Relaxed point defects in LiCu3P4Y8O8 (Aem2)

Each is one defect in a periodic cell, named by the atoms that it adds and removes. Nearby atoms may have rearranged, and its site needn't be the most stable one. Unless it was free, the lattice is the bulk crystal's, which may come from another functional.

Y in place of one P atom (Cu18Li6O48P23Y49, charge -1, atomic moments summing to 2 μB), loosely relaxed in r2SCAN:
144
Lattice="0 0 13.4279 0 -11.6309 6.714 14.0966 0 0" pbc="T T T"
Y 2.062 -0.028 1.075
P 0.017 -1.908 2.167
P 7.024 -1.923 2.227
O 11.384 -4.002 3.276
O 2.694 -3.939 3.277
Y 9.133 -3.87 3.309
Y 4.921 -3.874 3.363
Cu 14.037 -3.823 3.411
Y 4.94 0 3.368
Y 11.752 -1.82 3.77
Y 2.09 -1.879 4.149
Y 11.979 -5.837 4.413
Y 2.093 -5.797 4.487
O 4.366 -5.813 4.465
Cu 7.068 -5.799 4.472
O 9.728 -5.822 4.505
Cu 7.085 -1.928 4.471
O 9.664 -1.928 4.496
O 4.29 -1.933 4.552
P -0.001 -7.712 5.57
P 7.046 -7.733 5.597
P 7.045 -3.862 5.596
P 0.286 -3.785 5.642
Y 13.351 -1.32 5.998
Li 0.24 -9.67 6.711
O 2.547 -9.689 6.703
Y 4.894 -9.703 6.712
Y 9.159 -9.63 6.673
O 11.453 -9.618 6.687
O 2.719 -5.934 6.708
Y 4.981 -5.903 6.69
Y 9.212 -5.784 6.714
O 11.606 -5.758 6.694
Li 13.764 -5.747 6.685
Y 9.209 -1.878 6.73
Y 4.956 -1.949 6.802
Li 1.346 -2.083 6.863
O 11.427 -1.838 7.032
O 2.926 -2.051 7.51
O 9.691 -11.58 7.626
Y 11.959 -11.559 7.709
O 4.34 -11.623 7.793
Cu 7.026 -11.624 7.807
Y 2.086 -7.764 7.849
Cu 7.066 -7.752 7.831
Y 12.035 -7.766 7.846
O 9.778 -7.7 7.8
Cu 7.041 -3.888 7.834
O 9.75 -3.879 7.814
O 4.368 -7.823 7.854
O 4.489 -4.121 7.911
Y 11.989 -3.825 7.906
Y 2.268 -4.135 7.986
P 14.056 -1.852 8.829
P 7.058 -9.685 8.937
P 7.036 -1.933 8.949
P 14.093 -9.72 8.985
P 0.049 -5.817 8.959
P 7.114 -5.826 8.962
O 11.269 -11.381 9.814
O 2.701 -11.579 9.978
Y 9.074 -11.57 9.986
Cu 0.031 -3.8 9.977
O 2.681 -7.758 10.068
Y 4.935 -7.763 10.078
Cu 14.07 -7.751 10.076
Y 9.181 -7.719 10.056
O 11.427 -7.726 10.052
Y 4.974 -3.897 10.122
Y 9.149 -3.888 10.064
O 11.408 -3.89 10.069
O 2.717 -3.938 10.163
Cu 14.011 -11.618 10.277
Y 11.986 -1.923 11.111
Y 2.098 -9.709 11.159
O 4.365 -9.692 11.179
Cu 7.06 -9.679 11.181
Y 11.936 -9.719 11.197
O 9.669 -9.643 11.208
Y 2.081 -5.853 11.198
O 4.361 -5.854 11.233
Cu 7.043 -5.815 11.196
O 9.747 -5.807 11.194
Y 12.029 -5.818 11.185
Y 2.095 -1.94 11.173
O 4.366 -1.944 11.187
Cu 7.06 -1.937 11.193
O 9.71 -1.949 11.176
P 0.003 -3.898 12.222
P 7.027 -11.618 12.309
P 14.081 -7.875 12.317
P 7.03 -7.74 12.311
P 7.036 -3.872 12.309
Li 0.066 -10.043 13.276
Li 13.788 -1.952 13.346
O 11.555 -1.949 13.321
O 2.612 -9.682 13.413
Y 4.927 -9.658 13.405
Y 9.119 -9.634 13.424
Li 0.185 -5.85 13.399
O 2.539 -5.825 13.434
Y 4.886 -5.808 13.436
Y 9.167 -5.816 13.401
O 11.469 -5.83 13.388
O 2.636 -1.935 13.385
Y 4.909 -1.932 13.411
Y 9.214 -1.942 13.426
O 11.38 -9.595 13.475
Y 2.065 -7.781 14.54
O 4.325 -7.734 14.527
Cu 7.023 -7.721 14.546
O 9.715 -7.698 14.549
Y 12.008 -7.72 14.521
O 4.336 -3.872 14.501
Cu 7.023 -3.86 14.536
O 9.732 -3.912 14.451
Y 11.991 -3.908 14.489
Y 2.059 -3.84 14.521
Cu 7.043 -11.603 14.557
O 4.442 -11.494 14.581
O 9.62 -11.53 14.627
Y 2.227 -11.542 14.682
Y 11.817 -11.394 14.773
P 14.09 -9.684 15.635
P 7.032 -9.647 15.677
P 7.026 -5.787 15.663
P 14.06 -5.767 15.682
Cu 0.014 -7.739 16.748
Cu 0.015 -11.616 16.772
Y 4.958 -11.613 16.824
O 2.66 -7.746 16.761
Y 4.912 -7.733 16.774
Y 9.149 -7.733 16.772
O 11.411 -7.74 16.762
O 2.711 -11.593 16.882
Y 9.087 -11.589 16.859
O 11.338 -11.561 16.925
Y 2.08 -9.655 17.892
Cu 7.01 -9.663 17.912
O 4.352 -9.641 17.932
O 9.715 -9.622 17.913
Y 12.024 -9.627 17.934
P 7.003 -11.615 19.009
P 14.089 -11.611 18.989

Y in place of one P atom (Cu18Li6O48P23Y49, charge -3, atomic moments summing to 1.9 μB), relaxed in r2SCAN:
144
Lattice="0 0 13.4279 0 -11.6309 6.714 14.0966 0 0" pbc="T T T"
Cu 7.063 -0.009 1.123
O 9.638 -0.138 1.163
Y 11.817 -0.269 1.281
Y 2.082 -0.238 1.25
P 6.999 -1.952 2.251
P 14.079 -2.031 2.267
Y 4.921 -0.002 3.343
Cu 0.027 -3.942 3.381
O 2.661 -3.913 3.369
Y 4.916 -3.902 3.372
Y 9.148 -3.894 3.379
O 11.4 -3.906 3.365
O 2.693 -0.123 3.413
Y 9.103 -0.03 3.428
O 11.317 -0.171 3.458
Y 12.001 -5.819 4.429
Y 2.111 -5.863 4.516
O 4.392 -5.825 4.487
Cu 7.053 -5.835 4.476
O 9.737 -5.84 4.476
Y 2.06 -1.977 4.47
O 4.349 -1.992 4.504
Cu 7.018 -1.958 4.491
O 9.69 -2.022 4.538
Y 12.007 -2.001 4.55
P 14.068 -0.02 5.483
P 7.062 -7.761 5.599
P 7.038 -3.896 5.606
P 14.09 -3.898 5.614
P 7.048 -0.002 5.59
P 0.152 -7.868 5.663
Li 1.674 -9.662 6.393
O 11.538 -5.717 6.623
O 11.561 -9.995 6.711
Y 4.898 -9.673 6.656
Li 13.788 -5.857 6.704
Y 4.948 -5.808 6.701
Y 9.195 -5.789 6.734
O 2.704 -5.685 6.715
Y 4.891 -1.962 6.691
Li 0.294 -1.911 6.713
O 2.529 -1.947 6.712
Y 9.164 -1.933 6.731
O 11.435 -1.922 6.743
Y 9.261 -9.741 6.769
O 4.369 -0.047 7.681
O 4.338 -11.614 7.812
Y 13.679 -9.601 7.768
Cu 7.082 -7.755 7.833
O 9.712 -7.775 7.782
O 4.367 -7.732 7.844
Cu 7.038 -3.874 7.84
O 9.733 -3.823 7.821
Y 12.029 -0.028 7.844
Y 2.078 -3.858 7.866
O 4.362 -3.841 7.858
Y 12.007 -3.821 7.897
Y 2.116 -7.484 7.961
O 1.792 -9.681 8.196
Y 11.83 -7.322 8.198
P 7.077 -9.693 8.948
P 7.048 -1.925 8.945
P 7.066 -5.808 8.959
P 0.007 -5.692 8.994
P 14.046 -1.862 8.981
Cu 13.928 -11.572 9.9
Cu 13.991 -7.764 9.959
O 2.734 -0.143 9.954
Y 4.93 -7.748 10.067
Y 9.11 -7.724 10.14
O 2.698 -7.629 10.137
Y 9.168 -3.888 10.064
Cu 0.026 -3.779 10.104
O 2.674 -3.83 10.085
Y 4.926 -3.848 10.084
O 11.406 -3.777 10.119
O 11.307 -7.654 10.329
Y 1.969 -9.691 10.91
Y 12.014 -9.704 11.047
O 4.352 -9.691 11.066
Cu 7.034 -9.693 11.191
O 9.715 -9.727 11.228
Y 2.071 -5.768 11.181
O 4.361 -5.76 11.211
Cu 7.04 -5.8 11.202
Y 2.119 -1.894 11.233
O 4.399 -1.925 11.21
Cu 7.033 -1.926 11.182
O 9.724 -1.903 11.201
Y 11.994 -1.915 11.17
O 9.685 -5.707 11.308
Y 11.978 -5.73 11.262
P 14.085 -7.745 12.237
P 7.065 -7.751 12.303
P 7.028 -3.86 12.32
P 14.076 -3.86 12.334
O 2.621 -9.702 13.192
Li 13.766 -9.703 13.339
Y 4.862 -9.697 13.363
Y 9.243 -9.692 13.435
O 11.555 -9.699 13.449
Li 0.311 -5.846 13.428
O 2.533 -5.804 13.421
Y 4.888 -5.79 13.405
O 2.697 -2.056 13.442
Y 9.126 -2.008 13.401
O 11.48 -2.035 13.395
Y 4.936 -1.938 13.427
Li 13.872 -1.898 13.42
Y 9.161 -5.814 13.472
O 11.432 -5.821 13.484
O 4.374 -7.711 14.388
Cu 7.064 -11.623 14.528
Y 2.109 -11.519 14.465
Y 2.111 -7.876 14.457
Cu 7.062 -7.763 14.528
Y 12.034 -7.739 14.55
O 9.765 -11.617 14.561
O 9.77 -7.771 14.566
Y 2.075 -3.896 14.582
O 4.355 -3.918 14.572
Cu 7.014 -3.889 14.558
O 9.734 -3.882 14.572
Y 12.031 -3.949 14.583
P 0.013 -9.695 15.629
P 7.084 -9.691 15.648
P 14.052 -5.872 15.699
P 7.054 -5.83 15.664
Y 4.957 -11.625 16.685
Y 4.956 -7.758 16.692
O 2.731 -7.612 16.66
Cu 0.026 -11.586 16.85
Y 9.175 -11.6 16.81
O 11.436 -11.607 16.814
Cu 0.014 -7.793 16.838
Y 9.189 -7.788 16.817
O 11.452 -7.782 16.812
Y 2.272 -9.689 17.4
O 4.479 -9.707 17.841
Cu 7.03 -9.694 17.897
O 9.787 -9.684 17.968
Y 12.062 -9.713 17.956
P 7.079 -11.623 19.028
P 0.207 -11.521 19.1

Y in place of one Li atom (Cu18Li5O48P24Y49, charge +2), loosely relaxed in r2SCAN:
144
Lattice="0 0 13.4279 0 -11.6309 6.714 14.0966 0 0" pbc="T T T"
Y 2.152 -0.136 1.183
Y 11.94 -0.078 1.239
P 0.036 -1.93 2.237
P 7.048 -1.929 2.236
Cu 0.003 -3.86 3.346
O 2.687 -3.869 3.34
O 11.414 -3.865 3.345
Y 4.947 -3.879 3.35
Y 9.156 -3.862 3.356
Cu 0.011 -0.077 3.448
O 2.692 -0.015 3.371
Y 9.132 -0.01 3.395
O 11.389 -0.022 3.398
Y 11.992 -5.79 4.414
Y 2.106 -5.784 4.464
O 4.375 -5.812 4.468
Cu 7.067 -5.817 4.474
O 9.743 -5.811 4.491
Y 2.111 -1.958 4.46
Y 12.008 -1.962 4.522
O 4.366 -1.944 4.496
Cu 7.029 -1.943 4.478
O 9.722 -1.95 4.488
P 0.03 -7.579 5.416
P 7.061 -7.754 5.598
P -0.001 -3.876 5.573
P 7.05 -3.878 5.598
P 7.046 0 5.6
P 14.093 -0.014 5.65
Y 0.022 -9.672 6.748
Y 4.919 -9.693 6.719
Y 9.17 -9.693 6.706
O 11.729 -9.681 6.731
O 2.697 -5.799 6.706
Y 4.969 -5.799 6.692
Y 9.183 -5.801 6.701
O 11.546 -5.811 6.726
Li 13.712 -5.789 6.71
Li 0.356 -1.963 6.707
O 2.557 -1.949 6.718
Y 4.911 -1.945 6.715
Y 9.141 -1.944 6.708
O 11.41 -1.949 6.714
O 2.356 -9.677 6.751
O 4.35 -11.601 7.812
Cu 7.057 -11.625 7.831
O 9.759 -11.608 7.815
O 4.364 -7.776 7.813
Cu 7.059 -7.757 7.831
O 9.747 -7.772 7.814
Y 2.107 -3.913 7.833
O 4.362 -3.868 7.821
Cu 7.053 -3.878 7.834
O 9.741 -3.895 7.82
Y 11.992 -3.819 7.839
Y 11.993 -0.067 7.813
O 4.366 -0.018 7.814
Y 2.176 -7.61 7.894
Y 11.919 -7.67 7.95
P 0.038 -5.831 8.948
P 14.055 -1.989 8.932
P 7.058 -9.689 8.952
P 7.05 -5.816 8.951
P 7.058 -1.936 8.953
P 14.05 -9.725 9.225
Cu 0.01 -0.04 9.949
O 2.696 -0.013 10.041
O 11.411 -0.008 10.043
Y 4.951 -11.622 10.09
Y 4.957 -7.764 10.092
Cu 0.016 -7.709 10.121
O 2.696 -7.747 10.081
Y 9.128 -7.745 10.11
O 11.387 -7.74 10.107
Cu 0.004 -3.898 10.063
O 2.688 -3.889 10.057
Y 4.948 -3.875 10.069
Y 9.156 -3.893 10.072
O 11.415 -3.894 10.062
Y 4.949 -0.019 10.066
Y 9.152 -0.009 10.068
Y 11.993 -1.967 11.132
Y 2.099 -9.698 11.244
O 4.369 -9.694 11.199
Cu 7.064 -9.693 11.197
O 9.724 -9.694 11.229
Y 11.97 -9.697 11.215
Y 2.111 -5.806 11.171
O 4.366 -5.813 11.208
Cu 7.029 -5.81 11.193
O 9.725 -5.808 11.202
Y 12.01 -5.803 11.232
Y 2.106 -1.972 11.185
O 4.373 -1.943 11.188
Cu 7.066 -1.935 11.192
O 9.746 -1.944 11.206
P 0.035 -0.155 12.157
P -0.001 -7.756 12.339
P 7.047 -7.748 12.313
P 0 -3.882 12.29
P 7.051 -3.868 12.312
O 2.685 -9.696 13.437
Y 4.956 -9.694 13.426
Y 9.186 -9.693 13.449
Li 13.748 -9.694 13.435
Li 0.348 -5.808 13.407
O 2.556 -5.812 13.426
Y 4.909 -5.808 13.427
Y 9.144 -5.807 13.421
O 11.414 -5.808 13.424
O 2.687 -1.952 13.424
Li 13.711 -1.968 13.424
Y 4.957 -1.949 13.41
Y 9.19 -1.946 13.417
O 11.554 -1.94 13.438
O 11.543 -9.693 13.457
Y 2.112 -11.601 14.527
Cu 7.048 -11.63 14.549
O 9.737 -11.627 14.534
Y 2.115 -7.79 14.519
Cu 7.047 -7.753 14.547
O 9.735 -7.757 14.529
O 4.366 -7.738 14.524
Y 11.99 -7.692 14.523
O 4.358 -3.887 14.531
Cu 7.054 -3.871 14.547
O 9.743 -3.856 14.53
Y 2.099 -3.844 14.543
Y 11.996 -3.935 14.55
P 14.055 -5.768 15.633
P 0.045 -9.699 15.669
P 7.05 -9.688 15.673
P 7.057 -5.809 15.664
Cu 0.021 -7.718 16.644
O 2.695 -7.746 16.75
Y 4.949 -7.735 16.778
Y 9.149 -7.743 16.778
O 11.407 -7.747 16.751
Y 2.138 -9.695 17.761
Y 11.974 -9.69 17.757
Cu 7.042 -9.691 17.91
O 9.764 -9.691 17.944
O 4.346 -9.692 17.951
P 7.062 -11.623 19.027

Cu in place of one O atom (Cu19Li6O47P24Y48, charge +1), relaxed in r2SCAN:
144
Lattice="0 0 13.4279 0 -11.6309 6.714 14.0966 0 0" pbc="T T T"
O 9.762 -0.014 1.122
Y 2.117 -0.256 1.247
Y 11.974 -0.042 1.193
P 7.065 -1.936 2.248
P 0.026 -1.962 2.269
Cu 0.028 -3.892 3.367
O 2.686 -3.896 3.372
Y 4.947 -3.891 3.374
Y 9.18 -3.863 3.365
O 11.434 -3.881 3.362
O 2.712 -0.041 3.429
Y 4.957 -0.002 3.38
Y 9.166 -0.006 3.385
O 11.437 -0.001 3.372
Y 12.01 -5.799 4.441
Y 2.107 -5.831 4.51
O 4.388 -5.826 4.494
Cu 7.078 -5.816 4.486
O 9.764 -5.811 4.499
Y 2.107 -1.966 4.486
O 4.379 -1.965 4.514
Cu 7.054 -1.942 4.488
O 9.766 -1.938 4.492
Y 12.044 -1.948 4.506
P 7.073 -7.753 5.608
P 0.006 -3.902 5.602
P 7.076 -3.876 5.608
P 0.004 -0.003 5.569
P 0.14 -7.842 5.654
Cu 1.429 -9.691 6.736
Y 4.905 -9.692 6.727
Y 9.186 -9.692 6.714
O 11.502 -9.695 6.72
Li 13.332 -9.695 6.7
Li 13.787 -5.851 6.71
Y 4.967 -5.797 6.717
Y 9.203 -5.808 6.715
O 11.575 -5.828 6.718
O 2.707 -5.725 6.721
Li 0.221 -1.94 6.717
O 2.576 -1.936 6.73
Y 4.93 -1.935 6.724
Y 9.187 -1.941 6.715
O 11.465 -1.942 6.725
O 4.348 -11.626 7.831
Cu 7.062 -11.629 7.842
O 4.349 -7.758 7.83
Cu 7.063 -7.753 7.842
O 9.762 -7.741 7.835
Cu 7.069 -3.873 7.844
O 9.778 -3.896 7.822
O 4.376 -0.004 7.801
Y 12.027 -0.042 7.839
Y 11.976 -7.715 7.907
Y 2.112 -3.869 7.858
O 4.38 -3.84 7.85
Y 12.029 -3.837 7.852
Y 2.117 -7.499 7.961
P 0.087 -9.693 8.87
P 7.072 -9.689 8.958
P 0.021 -5.798 8.983
P 7.064 -5.81 8.961
P 7.083 -1.932 8.96
P 14.07 -1.918 8.986
Cu 0.018 -11.603 10.045
Cu 0.017 -7.781 10.048
O 2.717 -0.043 10.005
O 11.436 -7.754 10.086
O 2.712 -7.712 10.143
Y 4.957 -7.75 10.093
Y 9.166 -7.747 10.099
Cu 0.031 -3.863 10.08
O 2.685 -3.86 10.086
Y 4.947 -3.861 10.088
Y 9.179 -3.89 10.079
O 11.431 -3.876 10.076
Y 4.962 -0.014 10.068
Y 9.166 -0.003 10.076
O 11.436 -0.001 10.074
Y 2.103 -9.693 11.194
O 4.382 -9.691 11.189
Cu 7.075 -9.691 11.199
O 9.766 -9.692 11.221
Y 12.019 -9.693 11.184
Y 2.108 -5.789 11.201
O 4.379 -5.787 11.228
Cu 7.054 -5.81 11.201
O 9.764 -5.816 11.206
Y 12.043 -5.807 11.219
Y 12.011 -1.958 11.154
Y 2.107 -1.924 11.224
O 4.388 -1.927 11.208
Cu 7.078 -1.936 11.201
O 9.764 -1.942 11.214
P 7.074 -11.629 12.317
P 0.004 -7.755 12.284
P 7.074 -7.749 12.317
P 0.004 -3.858 12.314
P 7.075 -3.872 12.323
O 2.667 -9.694 13.421
Y 4.948 -9.692 13.419
Y 9.219 -9.692 13.441
O 11.563 -9.693 13.434
Li 13.831 -9.695 13.417
Li 0.225 -5.816 13.431
O 2.574 -5.819 13.444
Y 4.929 -5.816 13.439
Y 9.186 -5.812 13.429
O 11.464 -5.815 13.439
O 2.708 -2.03 13.435
Y 4.966 -1.955 13.431
Y 9.203 -1.944 13.429
O 11.577 -1.927 13.432
Li 13.787 -1.906 13.424
Y 2.108 -11.606 14.526
Cu 7.071 -11.627 14.55
O 9.776 -11.623 14.543
Y 2.108 -7.782 14.526
Cu 7.07 -7.755 14.55
O 9.774 -7.762 14.543
O 4.374 -7.75 14.515
O 9.778 -3.858 14.536
Y 12.027 -7.715 14.553
Y 2.111 -3.885 14.573
O 4.379 -3.913 14.564
Cu 7.07 -3.878 14.558
Y 12.029 -3.922 14.564
P 0.024 -9.696 15.672
P 7.064 -9.689 15.673
P 7.083 -5.814 15.674
P 14.069 -5.842 15.7
O 2.716 -7.713 16.721
Cu 0.01 -11.624 16.843
Cu 0.011 -7.762 16.842
O 11.435 -7.755 16.789
Y 4.962 -7.739 16.782
Y 9.165 -7.75 16.789
Y 2.129 -9.694 17.654
Y 11.983 -9.693 17.822
O 4.36 -9.692 17.928
Cu 7.042 -9.691 17.915
O 9.752 -9.692 17.91
P 7.071 -11.625 19.036
P 0.141 -11.548 19.082

Cu in place of one O atom (Cu19Li6O47P24Y48, charge -1), loosely relaxed in r2SCAN:
144
Lattice="0 0 13.4279 0 -11.6309 6.714 14.0966 0 0" pbc="T T T"
O 4.342 -0.011 1.11
Cu 7.067 -0.001 1.115
O 9.76 -0.014 1.112
Y 2.1 -0.249 1.235
Y 11.972 -0.04 1.184
P 7.071 -1.937 2.237
P 0.015 -1.959 2.257
Cu 0.018 -3.896 3.347
O 11.431 -3.88 3.348
O 2.68 -3.885 3.351
Y 4.944 -3.895 3.37
Y 9.179 -3.869 3.359
O 2.702 -0.05 3.407
Y 9.164 0.001 3.378
O 11.432 -0.001 3.361
O 4.399 -5.828 4.446
Y 12.018 -5.798 4.434
Y 2.112 -5.832 4.461
Cu 7.032 -5.817 4.491
O 9.773 -5.81 4.492
Y 2.101 -1.971 4.466
O 4.373 -1.963 4.482
Y 12.044 -1.953 4.509
Cu 7.055 -1.94 4.476
O 9.763 -1.939 4.478
P 0.12 -7.839 5.638
P 7.092 -7.756 5.597
P 7.088 -3.875 5.598
P 14.072 -3.893 5.584
P 14.077 -0.022 5.571
O 2.672 -5.722 6.582
Y 4.893 -9.725 6.699
Y 9.184 -9.686 6.708
O 11.498 -9.694 6.71
Li 13.338 -9.693 6.689
Y 9.196 -5.81 6.705
O 11.569 -5.828 6.707
Li 13.821 -5.846 6.695
Li 0.376 -1.967 6.722
O 2.539 -1.908 6.701
Y 4.906 -1.896 6.69
Y 9.173 -1.947 6.707
O 11.437 -1.949 6.717
Cu 1.451 -9.628 6.766
Y 4.91 -5.794 6.813
O 4.358 -7.876 7.753
Cu 7.042 -7.757 7.829
O 9.766 -7.737 7.826
Cu 7.046 -3.871 7.831
O 9.775 -3.904 7.817
Y 12.034 -3.838 7.842
O 4.391 -3.721 7.78
Y 12.024 -0.059 7.823
Y 11.984 -7.707 7.902
Y 2.161 -3.967 7.912
Y 2.181 -7.413 8.004
P 0.069 -9.692 8.864
P 7.092 -9.691 8.945
P 7.098 -1.933 8.948
P 0.001 -5.793 8.978
P 7.041 -5.812 8.952
P 14.045 -1.916 8.97
Cu 0.003 -11.604 10.044
Cu 0.037 -7.781 10.044
Y 4.9 -7.655 10.031
Y 4.893 -3.957 10.024
O 2.707 -0.032 9.997
Y 4.951 -11.627 10.077
O 11.423 -7.757 10.076
Y 9.158 -7.748 10.088
Cu 0.036 -3.852 10.076
Y 9.171 -3.891 10.069
O 11.422 -3.873 10.067
O 2.66 -3.735 10.148
Y 4.956 -0.019 10.06
Y 9.161 -0.011 10.068
O 11.427 -0.001 10.063
O 2.679 -7.828 10.205
Y 2.155 -5.784 11.081
Y 12.013 -1.961 11.143
Y 2.11 -9.724 11.203
O 4.396 -9.728 11.2
Cu 7.026 -9.68 11.18
O 9.773 -9.692 11.213
Y 12.022 -9.688 11.172
Cu 7.032 -5.812 11.197
O 9.761 -5.816 11.189
Y 12.047 -5.807 11.209
Y 2.112 -1.889 11.234
O 4.402 -1.89 11.22
Cu 7.029 -1.949 11.183
O 9.769 -1.943 11.205
O 4.388 -5.783 11.351
P 7.08 -11.623 12.303
P 14.073 -7.757 12.281
P 7.086 -7.749 12.309
P 7.087 -3.874 12.314
P 14.077 -3.861 12.311
P 7.081 -0.001 12.308
O 2.661 -9.698 13.425
Y 4.946 -9.689 13.405
Y 9.216 -9.693 13.426
O 11.56 -9.696 13.428
Li 13.804 -9.702 13.407
Li 0.371 -5.819 13.392
Y 9.173 -5.813 13.414
O 11.438 -5.815 13.424
O 2.697 -2.024 13.436
Y 4.961 -1.958 13.417
Y 9.198 -1.946 13.413
O 11.568 -1.928 13.425
Li 13.774 -1.906 13.413
O 2.541 -5.821 13.468
Y 4.909 -5.819 13.475
Y 2.102 -11.603 14.526
O 4.37 -11.621 14.517
Cu 7.073 -11.627 14.537
O 9.771 -11.622 14.533
Y 2.102 -7.793 14.517
O 4.37 -7.766 14.519
Cu 7.071 -7.755 14.544
O 9.773 -7.767 14.533
Y 12.026 -7.706 14.531
O 9.775 -3.856 14.526
Y 12.028 -3.934 14.545
Y 2.105 -3.877 14.561
O 4.374 -3.899 14.564
Cu 7.072 -3.88 14.551
P 0.014 -9.698 15.66
P 7.071 -9.691 15.663
P 7.091 -5.815 15.672
P 14.052 -5.842 15.668
O 2.707 -7.73 16.709
Cu 14.087 -11.625 16.832
O 11.432 -7.755 16.776
Cu 14.092 -7.759 16.821
Y 4.956 -7.744 16.781
Y 9.164 -7.743 16.784
Y 2.11 -9.694 17.652
Y 11.98 -9.692 17.812
O 4.353 -9.698 17.904
Cu 7.053 -9.695 17.905
O 9.751 -9.691 17.899
P 0.115 -11.547 19.071

Cu in place of one O atom (Cu19Li6O47P24Y48, charge -3), relaxed in r2SCAN:
144
Lattice="0 0 13.4279 0 -11.6309 6.714 14.0966 0 0" pbc="T T T"
Y 2.068 -0.078 1.113
O 9.772 -0.013 1.107
Cu 4.576 -0.044 1.155
P 0.061 -1.935 2.249
P 7.093 -1.932 2.236
O 11.427 -3.857 3.339
Y 4.904 -3.816 3.32
Y 9.16 -0.004 3.34
O 11.422 -0.001 3.336
O 2.65 -3.962 3.4
Cu 14.073 -3.877 3.351
Y 9.177 -3.846 3.351
Y 12.011 -5.812 4.439
Y 2.1 -1.983 4.435
Y 2.062 -5.826 4.497
O 4.364 -5.813 4.478
Cu 7.055 -5.792 4.463
O 9.762 -5.807 4.49
Cu 7.049 -1.928 4.477
O 9.759 -1.924 4.492
Y 12.034 -1.919 4.496
O 4.343 -2.047 4.651
P 7.06 -7.729 5.584
P 14.002 -7.737 5.574
P 7.086 -3.865 5.596
P 14.062 -3.867 5.588
P 14.009 -0.004 5.607
O 2.476 -9.461 6.577
Y 4.818 -9.466 6.587
Li 0.438 -9.653 6.684
Y 9.155 -9.708 6.715
O 11.432 -9.709 6.722
O 2.63 -5.783 6.691
Y 4.928 -5.769 6.679
Y 9.212 -5.806 6.705
O 11.544 -5.797 6.722
Li 13.754 -5.806 6.707
Li 0.364 -1.932 6.707
Y 9.163 -1.931 6.71
O 11.418 -1.943 6.721
O 2.501 -1.944 6.777
Y 4.89 -1.945 6.784
Cu 6.992 -11.623 7.826
Y 12.031 -11.59 7.84
Cu 7.07 -7.754 7.823
Y 12.018 -7.805 7.82
O 9.772 -7.728 7.797
O 4.332 -7.605 7.826
Y 2.06 -3.93 7.835
O 4.33 -3.875 7.817
Cu 7.078 -3.875 7.83
O 9.75 -3.886 7.822
Y 12.004 -3.829 7.838
O 4.347 -0.007 7.832
Y 12.011 -0.048 7.839
Y 2.09 -7.697 7.872
P 0.002 -9.699 8.948
P 7.072 -5.815 8.94
P 7.131 -9.681 8.956
P 0.005 -5.82 8.955
P 7.081 -1.94 8.96
P 14.025 -1.941 8.954
Y 4.906 -7.822 10.035
O 11.429 -7.775 10.05
O 2.648 -3.921 10.028
Y 4.927 -3.916 10.037
Cu 0.072 -11.625 10.083
Y 9.18 -7.768 10.059
Cu 14.076 -7.757 10.065
O 2.652 -7.7 10.095
Y 9.17 -3.894 10.078
O 11.412 -3.886 10.057
Cu 14.086 -3.877 10.057
Y 4.911 -0.004 10.139
Cu 14.069 0 10.066
Y 4.837 -11.621 10.403
O 2.622 -11.609 10.466
O 4.34 -2.006 11.032
Cu 7.078 -9.699 11.195
O 9.768 -9.702 11.227
Y 12.019 -9.711 11.157
Y 2.068 -9.645 11.228
Y 2.084 -5.804 11.156
O 4.357 -5.825 11.196
Cu 7.027 -5.84 11.175
O 9.755 -5.829 11.184
Y 12.028 -5.821 11.206
O 9.766 -1.956 11.212
Y 12.014 -1.953 11.168
Y 2.065 -1.928 11.153
Cu 7.079 -1.944 11.197
O 4.345 -9.578 11.34
P 7.073 -11.627 12.343
P 7.078 -7.76 12.312
P 14.057 -7.75 12.304
P 7.075 -3.899 12.295
P 14.007 -3.904 12.286
O 2.595 -2.205 13.243
Y 4.839 -2.211 13.261
Y 9.212 -9.695 13.438
O 11.543 -9.683 13.444
Li 13.749 -9.688 13.427
O 2.502 -5.861 13.406
Y 4.891 -5.867 13.401
Li 0.37 -5.81 13.416
Y 9.161 -5.813 13.408
O 11.417 -5.824 13.428
Y 9.196 -1.921 13.435
O 11.561 -1.922 13.44
Li 13.837 -1.946 13.413
O 2.634 -9.681 13.487
Y 4.93 -9.68 13.486
Y 2.079 -11.583 14.544
O 9.765 -11.617 14.544
O 9.75 -7.763 14.534
O 4.329 -7.738 14.54
Cu 7.078 -7.749 14.546
Y 12.005 -7.705 14.55
O 4.329 -4.067 14.549
Cu 7.069 -3.869 14.538
O 9.767 -3.865 14.517
Y 12.015 -3.919 14.532
Cu 7.049 -11.629 14.576
Y 2.06 -7.793 14.56
Y 2.093 -3.836 14.598
P 0.001 -9.692 15.674
P 7.071 -9.68 15.673
P 7.09 -5.804 15.657
P 14.034 -5.813 15.661
O 2.653 -11.628 16.718
Y 9.18 -11.617 16.812
O 11.428 -11.629 16.803
O 2.644 -7.711 16.758
Y 4.925 -7.699 16.759
Y 9.172 -7.749 16.787
O 11.415 -7.745 16.767
Cu 14.089 -7.748 16.773
Y 2.093 -9.708 17.831
O 4.341 -9.614 17.779
Cu 7.05 -9.684 17.91
O 9.763 -9.666 17.907
Y 12.034 -9.678 17.931
P 0.028 -11.619 19.017
P 7.126 -11.628 19.013
